Relaxed structures from a DFT study of Re on Se's site in free-standing monolayer 2H-WSe2

They can include metastable forms and reference structures, such as a clean host or a free molecule. Learned potentials proposed many of the starting structures, and made any amorphous part.

A slab (ReSe71W36, charge +2, net moment 1 μB), relaxed in r2SCAN+rVV10:
108
Lattice="19.7951 0 0 -9.8975 17.143 0 0 0 19" pbc="T T F"
Se 0.001 1.904 7.79
Se 3.343 1.872 7.81
Se 16.454 1.873 7.81
Se -1.644 4.813 7.81
Se 1.644 4.814 7.81
Se -8.199 16.168 7.81
Se 8.2 16.168 7.81
Se 6.615 1.904 7.861
Se 9.898 1.902 7.864
Se 13.181 1.904 7.86
Se 4.956 4.765 7.853
Se 8.253 4.762 7.859
Se 11.543 4.762 7.859
Se 14.84 4.765 7.852
Se -3.307 7.632 7.861
Se 3.308 7.632 7.861
Se 6.602 7.622 7.86
Se 9.898 7.618 7.858
Se 13.194 7.622 7.859
Se 0.001 7.657 7.86
Se -4.947 10.476 7.864
Se -1.65 10.483 7.871
Se 1.651 10.483 7.871
Se 4.948 10.476 7.865
Se 8.247 10.471 7.859
Se 11.549 10.471 7.859
Se -6.59 13.318 7.861
Se -3.292 13.328 7.871
Se 0 13.332 7.874
Se 3.293 13.328 7.871
Se 6.591 13.318 7.861
Se 9.898 13.325 7.852
Se -4.915 16.17 7.86
Se -1.642 16.187 7.871
Se 1.643 16.186 7.871
Se 4.916 16.17 7.86
W 6.605 0.001 9.534
W 9.898 0.003 9.539
W 13.191 0.001 9.533
W 1.72 2.897 9.462
W 4.953 2.856 9.515
W 8.253 2.859 9.531
W 11.543 2.859 9.53
W 14.843 2.856 9.515
W 18.077 2.896 9.464
W -3.3 5.717 9.515
W 0 5.739 9.506
W 3.301 5.717 9.515
W 6.602 5.715 9.524
W 9.898 5.717 9.528
W 13.194 5.715 9.523
W -1.654 8.575 9.534
W 1.655 8.575 9.534
W 4.955 8.573 9.531
W 8.252 8.569 9.528
W 11.545 8.569 9.528
W 14.841 8.573 9.53
W -3.302 11.426 9.539
W 0 11.429 9.541
W 3.303 11.426 9.539
W 6.599 11.422 9.531
W 9.898 11.425 9.524
W 13.197 11.422 9.53
W -8.245 14.282 9.515
W -4.947 14.278 9.534
W -1.648 14.284 9.541
W 1.649 14.284 9.541
W 4.948 14.278 9.534
W 8.246 14.282 9.515
W -6.576 17.129 9.506
W 6.577 17.129 9.506
W 9.898 17.062 9.463
Re 0.002 1.904 10.899
Se 3.297 1.891 11.18
Se 6.599 1.911 11.195
Se 9.898 1.91 11.203
Se 13.198 1.911 11.194
Se 16.499 1.891 11.18
Se -1.637 4.765 11.18
Se 1.637 4.765 11.18
Se 4.952 4.763 11.184
Se 8.25 4.766 11.195
Se 11.547 4.766 11.195
Se 14.844 4.763 11.184
Se -3.305 7.614 11.194
Se 0 7.627 11.195
Se 3.306 7.614 11.195
Se 6.603 7.617 11.195
Se 9.898 7.618 11.197
Se 13.193 7.617 11.195
Se -4.953 10.472 11.203
Se -1.652 10.475 11.206
Se 1.653 10.475 11.206
Se 4.954 10.473 11.203
Se 8.252 10.472 11.195
Se 11.544 10.472 11.195
Se -6.605 13.329 11.194
Se -3.3 13.33 11.206
Se 0 13.333 11.21
Se 3.301 13.33 11.206
Se 6.606 13.329 11.195
Se 9.898 13.329 11.184
Se -8.238 16.199 11.18
Se -4.94 16.185 11.195
Se -1.648 16.192 11.206
Se 1.648 16.192 11.206
Se 4.941 16.185 11.195
Se 8.239 16.199 11.18

A slab (ReSe71W36, charge +2, net moment 3 μB), relaxed in r2SCAN+rVV10:
108
Lattice="19.7951 0 0 -9.8975 17.143 0 0 0 19" pbc="T T F"
Se 0.001 1.895 7.755
Se 3.358 1.866 7.794
Se 16.439 1.865 7.793
Se -1.64 4.807 7.847
Se 1.642 4.807 7.848
Se 6.615 1.9 7.872
Se 9.898 1.905 7.882
Se 13.182 1.901 7.873
Se 4.954 4.774 7.872
Se 8.254 4.768 7.887
Se 11.542 4.768 7.887
Se 14.842 4.775 7.873
Se -3.308 7.628 7.9
Se 3.31 7.628 7.9
Se 6.601 7.63 7.898
Se 9.898 7.633 7.901
Se 13.196 7.63 7.898
Se 0.001 7.654 7.902
Se -4.953 10.482 7.911
Se -1.65 10.477 7.908
Se 1.652 10.477 7.908
Se 4.955 10.482 7.911
Se 8.253 10.483 7.91
Se 11.543 10.483 7.91
Se -6.602 13.331 7.902
Se -3.299 13.321 7.9
Se 0.001 13.326 7.903
Se 3.301 13.321 7.901
Se 6.604 13.331 7.902
Se 9.898 13.341 7.905
Se -8.256 16.186 7.869
Se -4.929 16.169 7.872
Se -1.64 16.179 7.886
Se 1.642 16.179 7.886
Se 4.931 16.169 7.873
Se 8.257 16.186 7.869
W 1.694 2.83 9.435
W 18.102 2.831 9.435
W 0.001 0.076 9.526
W 4.951 2.858 9.521
W 8.249 2.857 9.548
W 11.548 2.857 9.549
W 14.846 2.858 9.521
W 0.001 5.73 9.541
W 3.296 5.702 9.545
W 16.501 5.702 9.545
W -6.591 17.137 9.514
W -3.292 17.138 9.543
W 3.294 17.139 9.544
W 6.593 17.137 9.515
W 9.898 0.003 9.553
W 6.601 5.715 9.553
W 9.898 5.722 9.559
W 13.195 5.715 9.553
W -1.657 8.57 9.574
W 1.658 8.57 9.574
W 4.954 8.574 9.573
W 8.246 8.574 9.573
W 11.55 8.574 9.573
W 14.843 8.574 9.573
W -3.297 11.425 9.576
W 0.001 11.426 9.576
W 3.298 11.425 9.577
W 6.606 11.434 9.578
W 9.898 11.442 9.578
W 13.19 11.434 9.578
W -8.248 14.302 9.562
W -4.948 14.287 9.561
W -1.652 14.281 9.565
W 1.654 14.281 9.565
W 4.95 14.287 9.562
W 8.25 14.302 9.562
Re 0 2.182 11.123
Se 3.286 1.887 11.17
Se 6.589 1.905 11.204
Se 9.898 1.908 11.218
Se 13.207 1.905 11.204
Se 16.511 1.888 11.171
Se -1.623 4.712 11.201
Se 1.624 4.712 11.2
Se 4.95 4.748 11.207
Se 14.846 4.748 11.207
Se 8.249 4.758 11.22
Se 11.547 4.758 11.22
Se -3.303 7.598 11.231
Se 0.001 7.617 11.231
Se 3.305 7.598 11.231
Se 6.599 7.61 11.236
Se 9.898 7.619 11.236
Se 13.197 7.611 11.236
Se -4.952 10.479 11.243
Se -1.649 10.473 11.245
Se 1.651 10.473 11.245
Se 4.953 10.479 11.243
Se 8.253 10.479 11.245
Se 11.544 10.479 11.245
Se -3.302 13.337 11.236
Se 0.001 13.338 11.235
Se 3.304 13.337 11.236
Se -6.602 13.351 11.236
Se 6.604 13.351 11.236
Se 9.898 13.359 11.237
Se -4.95 16.201 11.208
Se -1.648 16.195 11.222
Se 1.65 16.195 11.222
Se 4.952 16.201 11.208
Se -8.261 16.256 11.202
Se 8.263 16.256 11.203

A slab (ReSe71W36, charge +2, net moment 5 μB), relaxed in r2SCAN+rVV10:
108
Lattice="19.7951 0 0 -9.8975 17.143 0 0 0 19" pbc="T T F"
Se 0.001 1.904 7.743
Se 3.321 1.896 7.808
Se 16.477 1.897 7.809
Se -1.653 4.782 7.809
Se 1.654 4.784 7.808
Se -8.231 16.176 7.808
Se 8.231 16.176 7.808
Se 6.604 1.907 7.864
Se 9.898 1.907 7.874
Se 13.192 1.907 7.863
Se 4.953 4.764 7.858
Se 8.25 4.763 7.875
Se 11.546 4.763 7.875
Se 14.843 4.764 7.859
Se -3.304 7.621 7.863
Se 0 7.636 7.853
Se 3.305 7.622 7.863
Se 6.601 7.62 7.875
Se 9.898 7.619 7.878
Se 13.195 7.62 7.875
Se -4.95 10.475 7.874
Se -1.651 10.48 7.867
Se 1.652 10.48 7.867
Se 4.951 10.475 7.874
Se 8.249 10.473 7.875
Se 11.548 10.473 7.875
Se -6.598 13.327 7.863
Se -3.296 13.329 7.868
Se 0 13.333 7.871
Se 3.297 13.329 7.867
Se 6.599 13.327 7.863
Se 9.898 13.328 7.858
Se -4.933 16.182 7.853
Se -1.644 16.19 7.868
Se 1.645 16.19 7.867
Se 4.935 16.182 7.853
W 0 0.027 9.441
W -1.624 2.842 9.443
W 1.626 2.844 9.44
W 3.294 0.003 9.493
W 6.599 0.001 9.529
W 9.898 0 9.539
W 13.196 0.001 9.529
W 16.503 0.004 9.493
W 4.936 2.854 9.516
W 8.245 2.857 9.541
W 11.551 2.857 9.541
W 14.86 2.853 9.516
W -3.289 5.704 9.516
W 0.001 5.706 9.493
W 3.29 5.704 9.516
W 6.596 5.712 9.538
W 9.898 5.714 9.545
W 13.2 5.712 9.538
W -4.946 8.568 9.541
W -1.651 8.571 9.529
W 1.651 8.571 9.529
W 4.948 8.568 9.541
W 8.249 8.571 9.545
W 11.547 8.571 9.545
W -6.6 11.431 9.541
W -3.299 11.428 9.539
W 0.001 11.427 9.537
W 3.3 11.428 9.539
W 6.601 11.431 9.541
W 9.898 11.432 9.538
W -8.252 14.298 9.516
W -4.949 14.284 9.529
W -1.65 14.286 9.537
W 1.652 14.286 9.537
W 4.95 14.284 9.529
W 8.253 14.299 9.515
Se 3.235 1.897 11.161
Se 6.579 1.905 11.197
Se 9.898 1.904 11.207
Se 13.217 1.905 11.197
Se 16.561 1.897 11.161
Se -1.61 4.71 11.161
Se 1.611 4.71 11.161
Se 4.934 4.753 11.191
Se 8.243 4.76 11.209
Se 11.553 4.76 11.209
Se 14.863 4.752 11.191
Se -3.289 7.601 11.197
Se 0 7.602 11.182
Se 3.29 7.601 11.196
Se 6.595 7.615 11.209
Se 9.898 7.619 11.214
Se 13.201 7.615 11.209
Se -4.948 10.476 11.207
Se -1.649 10.471 11.204
Se 1.65 10.471 11.204
Se 4.949 10.476 11.207
Se 8.25 10.481 11.209
Se 11.547 10.481 11.209
Se -6.609 13.35 11.197
Se -3.303 13.336 11.204
Se 0 13.333 11.204
Se 3.304 13.336 11.204
Se 6.61 13.35 11.196
Se 9.898 13.351 11.191
Se -8.273 16.25 11.161
Se -4.963 16.199 11.182
Se -1.653 16.192 11.204
Se 1.655 16.192 11.204
Se 4.964 16.199 11.182
Se 8.274 16.25 11.161
Re 0.006 1.903 11.257

A slab (ReSe71W36, net moment 3 μB), relaxed in r2SCAN+rVV10:
108
Lattice="19.7951 0 0 -9.8975 17.143 0 0 0 19" pbc="T T F"
Se 0.001 1.904 7.769
Se 3.324 1.893 7.822
Se 16.473 1.894 7.825
Se -1.653 4.786 7.824
Se 1.651 4.789 7.822
Se -8.227 16.175 7.824
Se 8.226 16.175 7.823
Se 6.604 1.906 7.881
Se 9.898 1.906 7.892
Se 13.191 1.906 7.881
Se 4.951 4.764 7.876
Se 8.25 4.762 7.891
Se 11.546 4.762 7.892
Se 14.844 4.763 7.877
Se -3.304 7.623 7.881
Se 0 7.638 7.869
Se 3.304 7.623 7.881
Se 6.6 7.62 7.891
Se 9.898 7.619 7.895
Se 13.196 7.62 7.892
Se -4.95 10.475 7.892
Se -1.651 10.48 7.887
Se 1.652 10.481 7.886
Se 4.95 10.476 7.891
Se 8.248 10.474 7.891
Se 11.548 10.475 7.892
Se -6.597 13.327 7.881
Se -3.296 13.329 7.887
Se 0 13.333 7.89
Se 3.296 13.329 7.886
Se 6.597 13.327 7.88
Se 9.898 13.33 7.877
Se -4.932 16.18 7.869
Se -1.645 16.189 7.886
Se 1.644 16.189 7.886
Se 4.932 16.18 7.869
W -0.001 0.014 9.456
W 3.299 0 9.506
W 6.599 0.001 9.544
W 13.196 0 9.545
W 16.497 0 9.507
W -1.635 2.848 9.459
W 1.639 2.851 9.454
W 4.937 2.852 9.529
W 14.858 2.852 9.53
W -3.289 5.706 9.531
W -0.001 5.713 9.507
W 3.289 5.706 9.529
W -1.65 8.571 9.545
W 1.651 8.571 9.544
W -8.249 14.298 9.53
W -4.949 14.285 9.545
W 4.95 14.284 9.544
W 8.25 14.298 9.53
W 9.897 0 9.555
W 8.245 2.857 9.555
W 11.55 2.856 9.555
W 6.596 5.713 9.552
W 9.898 5.713 9.559
W 13.2 5.712 9.553
W -4.947 8.569 9.556
W 4.947 8.569 9.555
W 8.248 8.572 9.559
W 11.548 8.572 9.559
W -6.599 11.431 9.556
W -3.299 11.428 9.555
W 0 11.427 9.553
W 3.3 11.429 9.555
W 6.6 11.431 9.555
W 9.898 11.432 9.552
W -1.65 14.286 9.554
W 1.651 14.286 9.553
Re 0.009 1.904 11.231
Se 3.24 1.896 11.173
Se 6.579 1.906 11.208
Se 9.897 1.905 11.22
Se 13.216 1.905 11.209
Se 16.555 1.895 11.174
Se -1.612 4.714 11.175
Se 1.612 4.715 11.173
Se 4.933 4.753 11.201
Se 8.243 4.76 11.221
Se 11.552 4.76 11.221
Se 14.862 4.752 11.202
Se -3.29 7.602 11.21
Se 0 7.604 11.196
Se 3.291 7.602 11.208
Se 6.595 7.615 11.221
Se 9.898 7.619 11.224
Se 13.201 7.615 11.221
Se -4.948 10.476 11.22
Se -1.649 10.471 11.217
Se 1.65 10.471 11.217
Se 4.949 10.476 11.22
Se 8.249 10.481 11.221
Se 11.546 10.481 11.221
Se -6.608 13.349 11.209
Se -3.303 13.336 11.217
Se 0 13.333 11.218
Se 3.304 13.336 11.217
Se 6.609 13.349 11.209
Se 9.898 13.352 11.202
Se -8.27 16.247 11.174
Se -4.962 16.198 11.196
Se -1.654 16.193 11.217
Se 1.654 16.192 11.217
Se 4.962 16.197 11.196
Se 8.27 16.245 11.173

A slab (ReSe71W36, net moment 1 μB), relaxed in r2SCAN+rVV10:
108
Lattice="19.7951 0 0 -9.8975 17.143 0 0 0 19" pbc="T T F"
Se 3.471 1.833 7.701
Se 16.326 1.834 7.702
Se 6.669 1.884 7.851
Se 9.898 1.886 7.864
Se 13.128 1.884 7.851
Se 0 1.988 7.851
Se -1.656 4.804 7.889
Se 1.655 4.802 7.891
Se 4.98 4.785 7.872
Se 8.264 4.783 7.879
Se 11.532 4.783 7.879
Se 14.815 4.785 7.872
Se -3.312 7.614 7.942
Se 3.312 7.613 7.942
Se 6.609 7.655 7.918
Se 9.898 7.661 7.914
Se 13.186 7.655 7.918
Se -4.959 10.486 7.942
Se 4.96 10.485 7.943
Se 8.256 10.519 7.942
Se 11.539 10.519 7.942
Se -3.293 13.299 7.923
Se 0.001 13.285 7.922
Se 3.294 13.299 7.923
Se -6.615 13.357 7.933
Se 6.616 13.357 7.933
Se -4.913 16.147 7.879
Se -1.632 16.147 7.882
Se 1.634 16.147 7.883
Se 4.915 16.147 7.88
Se -8.274 16.256 7.925
Se 8.275 16.255 7.925
Se 0 7.592 7.958
Se -1.651 10.439 7.953
Se 1.652 10.439 7.953
Se 9.898 13.392 7.952
W 1.932 2.802 9.41
W 17.866 2.806 9.409
W 3.361 0.037 9.516
W 16.436 0.036 9.516
W 5.016 2.842 9.497
W 14.78 2.842 9.496
W 8.275 2.857 9.532
W 11.521 2.857 9.532
W -3.268 17.128 9.534
W 0.001 17.127 9.544
W 3.27 17.129 9.534
W 0 0.166 9.591
W -0.001 5.7 9.63
W 3.332 5.677 9.568
W 6.62 5.724 9.554
W 9.898 5.734 9.555
W 13.176 5.725 9.553
W 16.463 5.678 9.568
W -1.65 8.534 9.621
W 1.65 8.533 9.622
W 4.961 8.575 9.601
W 8.254 8.599 9.591
W 11.541 8.599 9.591
W 14.834 8.576 9.601
W -3.299 11.413 9.607
W 0 11.399 9.61
W 3.301 11.413 9.607
W -6.603 11.457 9.607
W 6.604 11.457 9.608
W 9.898 11.476 9.611
W -4.936 14.277 9.579
W -1.642 14.263 9.577
W 1.643 14.263 9.577
W 4.937 14.277 9.58
W -8.241 14.357 9.597
W 8.242 14.357 9.597
Re 0.002 2.626 10.818
Se 3.409 1.888 11.199
Se 6.638 1.897 11.19
Se 9.898 1.896 11.206
Se 13.158 1.897 11.19
Se 16.389 1.889 11.198
Se 5 4.724 11.204
Se 14.795 4.725 11.203
Se 8.263 4.757 11.212
Se 11.533 4.757 11.212
Se 6.616 7.614 11.247
Se 9.898 7.626 11.245
Se 13.179 7.614 11.247
Se -4.923 16.202 11.207
Se -1.64 16.185 11.22
Se 1.641 16.185 11.22
Se 4.925 16.202 11.207
Se -8.241 16.339 11.223
Se 8.242 16.339 11.224
Se -1.675 4.675 11.267
Se 1.673 4.674 11.266
Se -3.323 7.574 11.259
Se 0 7.592 11.299
Se 3.324 7.573 11.259
Se -4.959 10.48 11.27
Se -1.655 10.452 11.276
Se 1.656 10.452 11.276
Se 4.96 10.48 11.271
Se 8.254 10.504 11.269
Se 11.542 10.504 11.268
Se -3.292 13.331 11.254
Se 0.001 13.321 11.254
Se 3.293 13.331 11.254
Se -6.601 13.381 11.262
Se 6.602 13.381 11.262
Se 9.898 13.411 11.263

A slab (ReSe71W36, charge +1, net moment 2 μB), relaxed in r2SCAN+rVV10:
108
Lattice="19.7951 0 0 -9.8975 17.143 0 0 0 19" pbc="T T F"
Se 0.001 1.895 7.77
Se 3.359 1.871 7.782
Se 16.437 1.871 7.78
Se -1.643 4.802 7.834
Se 1.642 4.802 7.836
Se 6.619 1.902 7.86
Se 9.898 1.902 7.868
Se 13.177 1.902 7.859
Se 4.956 4.771 7.861
Se 8.253 4.77 7.871
Se 11.543 4.77 7.871
Se 14.84 4.771 7.861
Se -3.305 7.628 7.887
Se 0 7.643 7.891
Se 3.305 7.627 7.887
Se 6.602 7.631 7.885
Se 9.898 7.631 7.885
Se 13.194 7.631 7.885
Se -4.951 10.479 7.896
Se -1.65 10.474 7.898
Se 1.652 10.473 7.898
Se 4.952 10.478 7.896
Se 8.25 10.484 7.895
Se 11.546 10.485 7.895
Se -6.599 13.329 7.888
Se -3.295 13.32 7.889
Se 0 13.321 7.891
Se 3.296 13.321 7.888
Se 6.6 13.328 7.887
Se 9.898 13.34 7.891
Se -8.236 16.183 7.851
Se -4.922 16.167 7.861
Se -1.641 16.178 7.874
Se 1.642 16.178 7.873
Se 4.924 16.167 7.861
Se 8.236 16.183 7.85
W 1.721 2.841 9.439
W 18.075 2.841 9.437
W 0 0.034 9.504
W 3.321 0.001 9.503
W 9.898 -0.001 9.539
W 16.475 0.002 9.502
W 4.955 2.853 9.509
W 8.253 2.86 9.533
W 11.543 2.86 9.533
W 14.842 2.853 9.508
W 0 5.721 9.532
W 3.3 5.705 9.532
W 6.601 5.715 9.538
W 9.898 5.719 9.542
W 13.195 5.716 9.537
W 16.495 5.706 9.531
W -8.245 14.302 9.544
W -4.946 14.282 9.547
W 4.947 14.281 9.547
W 8.245 14.302 9.544
W -3.291 17.141 9.531
W 3.291 17.141 9.53
W -1.653 8.566 9.562
W 1.654 8.566 9.562
W 4.952 8.571 9.558
W 8.25 8.576 9.556
W 11.546 8.576 9.556
W 14.844 8.571 9.558
W -6.599 11.433 9.562
W -3.299 11.424 9.563
W 0.001 11.422 9.564
W 3.301 11.425 9.563
W 6.6 11.433 9.562
W 9.898 11.438 9.561
W -1.648 14.282 9.552
W 1.649 14.282 9.552
Re 0 2.074 11.053
Se 3.299 1.889 11.172
Se 6.597 1.907 11.19
Se 9.898 1.907 11.201
Se 13.2 1.907 11.189
Se 16.498 1.89 11.172
Se -1.637 4.715 11.187
Se 1.637 4.715 11.187
Se 4.954 4.748 11.191
Se 14.843 4.748 11.19
Se 8.249 4.76 11.204
Se 11.548 4.76 11.203
Se -3.303 7.598 11.217
Se 0 7.609 11.22
Se 3.304 7.598 11.217
Se 6.602 7.612 11.217
Se 9.898 7.617 11.218
Se 13.194 7.612 11.217
Se -4.951 10.475 11.228
Se -1.651 10.47 11.23
Se 1.653 10.47 11.23
Se 4.952 10.475 11.228
Se 8.25 10.481 11.226
Se 11.545 10.481 11.226
Se -6.602 13.349 11.219
Se -3.299 13.336 11.221
Se 0.001 13.334 11.222
Se 3.3 13.336 11.221
Se 6.602 13.349 11.218
Se 9.898 13.358 11.215
Se -8.245 16.249 11.185
Se -4.943 16.198 11.195
Se -1.648 16.195 11.208
Se 1.649 16.195 11.208
Se 4.945 16.197 11.193
Se 8.246 16.248 11.185

A slab (ReSe71W36, charge +1), relaxed in r2SCAN+rVV10:
108
Lattice="19.7951 0 0 -9.8975 17.143 0 0 0 19" pbc="T T F"
Se 0 1.904 7.765
Se 3.334 1.875 7.836
Se 16.464 1.878 7.837
Se -1.643 4.802 7.838
Se 1.642 4.805 7.835
Se -8.206 16.174 7.836
Se 8.207 16.174 7.835
Se 6.609 1.902 7.886
Se 9.898 1.9 7.892
Se 13.188 1.903 7.886
Se 4.955 4.764 7.874
Se 8.252 4.76 7.882
Se 11.544 4.76 7.883
Se 14.841 4.764 7.875
Se -3.303 7.627 7.886
Se 0 7.645 7.891
Se 3.304 7.628 7.885
Se 6.6 7.622 7.882
Se 9.898 7.618 7.881
Se 13.196 7.622 7.883
Se -4.945 10.477 7.892
Se -1.649 10.481 7.9
Se 1.65 10.481 7.899
Se 4.946 10.477 7.891
Se 8.246 10.473 7.882
Se 11.55 10.473 7.883
Se -6.591 13.324 7.886
Se -3.294 13.33 7.9
Se 0 13.333 7.904
Se 3.295 13.33 7.899
Se 6.592 13.324 7.885
Se 9.898 13.326 7.874
Se -4.925 16.176 7.892
Se -1.644 16.187 7.9
Se 1.645 16.187 7.899
Se 4.927 16.177 7.891
W 1.689 2.878 9.492
W 4.953 2.86 9.539
W 14.843 2.861 9.54
W 18.111 2.876 9.498
W 0 5.724 9.534
W 3.305 5.714 9.539
W 6.601 5.715 9.545
W 9.898 5.715 9.549
W 13.194 5.715 9.546
W 16.491 5.715 9.541
W 8.25 8.57 9.549
W 11.546 8.57 9.549
W 9.898 11.425 9.545
W 8.25 14.28 9.539
W 11.546 14.279 9.54
W -6.589 17.136 9.534
W 6.59 17.138 9.534
W 9.898 17.098 9.493
W 6.602 0.002 9.561
W 9.898 0.002 9.565
W 13.194 0.002 9.561
W 8.251 2.858 9.554
W 11.546 2.858 9.554
W -1.654 8.572 9.561
W 1.655 8.572 9.56
W 4.952 8.571 9.553
W 14.844 8.571 9.554
W -3.301 11.426 9.565
W 0 11.428 9.569
W 3.302 11.427 9.564
W 6.6 11.425 9.553
W 13.196 11.425 9.554
W -4.949 14.28 9.561
W -1.649 14.285 9.569
W 1.65 14.285 9.569
W 4.95 14.28 9.56
Re 0.008 1.901 10.945
Se 3.291 1.901 11.209
Se 6.594 1.913 11.219
Se 9.898 1.911 11.225
Se 13.202 1.913 11.22
Se 16.505 1.902 11.21
Se -1.643 4.755 11.211
Se 1.644 4.755 11.208
Se 4.953 4.763 11.207
Se 8.249 4.766 11.216
Se 11.547 4.766 11.216
Se 14.842 4.764 11.208
Se -3.304 7.61 11.22
Se 0.001 7.615 11.219
Se 3.305 7.609 11.218
Se 6.603 7.616 11.215
Se 9.898 7.618 11.216
Se 13.193 7.616 11.216
Se -4.954 10.472 11.225
Se -1.652 10.473 11.232
Se 1.653 10.473 11.231
Se 4.955 10.472 11.224
Se 8.252 10.473 11.216
Se 11.544 10.473 11.216
Se -6.608 13.332 11.219
Se -3.302 13.331 11.232
Se 0.001 13.332 11.235
Se 3.304 13.331 11.231
Se 6.609 13.332 11.219
Se 9.898 13.327 11.207
Se -8.249 16.197 11.21
Se -4.95 16.191 11.219
Se -1.65 16.194 11.232
Se 1.651 16.194 11.232
Se 4.952 16.191 11.219
Se 8.251 16.198 11.208

A slab (ReSe71W36, charge +1, net moment 4 μB), relaxed in r2SCAN+rVV10:
108
Lattice="19.7951 0 0 -9.8975 17.143 0 0 0 19" pbc="T T F"
Se 0.005 1.909 7.755
Se 3.328 1.889 7.809
Se 16.473 1.896 7.814
Se -1.653 4.78 7.82
Se 1.651 4.793 7.811
Se -8.236 16.179 7.823
Se 8.233 16.176 7.818
Se 6.603 1.907 7.872
Se 9.9 1.908 7.883
Se 13.193 1.905 7.872
Se 4.956 4.766 7.864
Se 8.252 4.761 7.883
Se 11.545 4.764 7.883
Se 14.845 4.766 7.869
Se -3.306 7.622 7.873
Se 0.001 7.639 7.861
Se 3.306 7.621 7.873
Se 6.6 7.621 7.884
Se 9.9 7.622 7.888
Se 13.196 7.619 7.885
Se -4.949 10.476 7.886
Se -1.651 10.478 7.879
Se 1.65 10.481 7.877
Se 4.953 10.477 7.884
Se 8.25 10.473 7.884
Se 11.546 10.476 7.886
Se -6.597 13.326 7.874
Se -3.298 13.329 7.879
Se 0.002 13.334 7.881
Se 3.297 13.327 7.877
Se 6.596 13.328 7.872
Se 9.9 13.332 7.872
Se -4.931 16.181 7.861
Se -1.643 16.188 7.876
Se 1.643 16.19 7.876
Se 4.936 16.182 7.862
W 1.645 2.853 9.438
W -0.005 0.033 9.455
W 3.297 -0.001 9.5
W 6.602 0 9.536
W 9.896 0.002 9.546
W 13.195 -0.001 9.536
W 16.506 0.005 9.499
W -1.63 2.837 9.451
W 4.934 2.858 9.52
W 8.246 2.855 9.547
W 11.554 2.858 9.547
W 14.86 2.854 9.523
W -3.287 5.707 9.525
W -0.002 5.713 9.501
W 3.292 5.7 9.521
W 6.598 5.713 9.544
W 13.199 5.71 9.546
W -1.651 8.566 9.538
W 1.652 8.571 9.537
W 4.947 8.571 9.548
W -3.296 11.428 9.549
W 0 11.429 9.546
W 3.299 11.426 9.547
W 6.603 11.432 9.549
W 9.896 11.434 9.547
W -8.245 14.3 9.526
W -4.952 14.287 9.538
W -1.65 14.285 9.546
W 1.654 14.288 9.545
W 4.948 14.285 9.537
W 8.249 14.298 9.524
W 9.897 5.717 9.552
W -4.948 8.57 9.55
W 8.248 8.57 9.553
W 11.551 8.573 9.554
W -6.6 11.43 9.551
Re 0.033 1.936 11.245
Se 3.241 1.894 11.165
Se 6.577 1.906 11.2
Se 9.9 1.906 11.213
Se 13.217 1.903 11.202
Se 16.555 1.896 11.168
Se -1.61 4.707 11.167
Se 1.61 4.712 11.166
Se 4.936 4.754 11.196
Se 8.245 4.758 11.214
Se 11.551 4.76 11.216
Se 14.864 4.753 11.197
Se -3.292 7.601 11.206
Se 0.002 7.604 11.191
Se 3.292 7.598 11.201
Se 6.594 7.615 11.215
Se 9.899 7.621 11.22
Se 13.202 7.614 11.217
Se -4.947 10.477 11.216
Se -1.647 10.469 11.211
Se 1.649 10.471 11.211
Se 4.951 10.478 11.214
Se 8.25 10.48 11.217
Se 11.545 10.482 11.217
Se -6.607 13.348 11.206
Se -3.304 13.337 11.211
Se 0.003 13.335 11.211
Se 3.304 13.335 11.211
Se 6.607 13.35 11.204
Se 9.899 13.354 11.197
Se -4.961 16.2 11.19
Se -1.653 16.192 11.211
Se 1.653 16.193 11.21
Se 4.966 16.2 11.187
Se 8.272 16.247 11.168
Se -8.275 16.252 11.168
